Relaxed surfaces of SiCu2Se3 (P31)

Miller indices refer to the conventional cell with roughly a = 6.7 Å, c = 9.5 Å. A slab's termination, or an adsorbate's site, needn't be the most stable one. Unless it was free, the lattice is the bulk crystal's, which may come from another functional.

A (0001) slab (12 Cu, 18 Se and 6 Si atoms), relaxed in r2SCAN+D4 with the first 12 atoms held:
36
Lattice="6.6956 0 0 -3.3478 5.7986 0 0 0 30.8127" pbc="T T F"
Se 5.624 0.639 13.383
Se 2.282 2.658 13.508
Se -1.117 4.544 13.462
Si 3.427 4.501 14.127
Cu 0.014 2.6 14.246
Cu 3.351 0.682 14.273
Se 3.33 4.551 16.54
Se -0.029 2.559 16.618
Se 3.252 0.648 16.665
Si 1.084 0.717 17.283
Cu 4.43 2.562 17.43
Cu 1.089 4.511 17.402
Se 3.179 0.653 7.116
Se -0.007 2.527 7.085
Se 3.348 4.564 7.116
Si 1.036 0.654 7.833
Cu 1.068 4.522 7.846
Cu 4.431 2.567 7.869
Se 1.085 0.661 10.295
Se 4.5 2.5 10.307
Se 1.119 4.532 10.281
Si 5.545 0.602 10.964
Cu 2.267 2.632 11.117
Cu -1.126 4.481 11.078
Se 1.14 0.673 19.607
Se 4.445 2.573 19.802
Se 1.261 4.513 19.825
Si 5.613 0.689 20.366
Cu -1.04 4.487 20.558
Cu 2.549 3.008 21.223
Se 5.878 1.004 22.644
Cu 0.31 3.09 22.756
Cu 3.541 1.19 22.875
Se -1.021 5.004 22.881
Se 2.474 3.1 23.61
Si 3.651 5.134 24.078
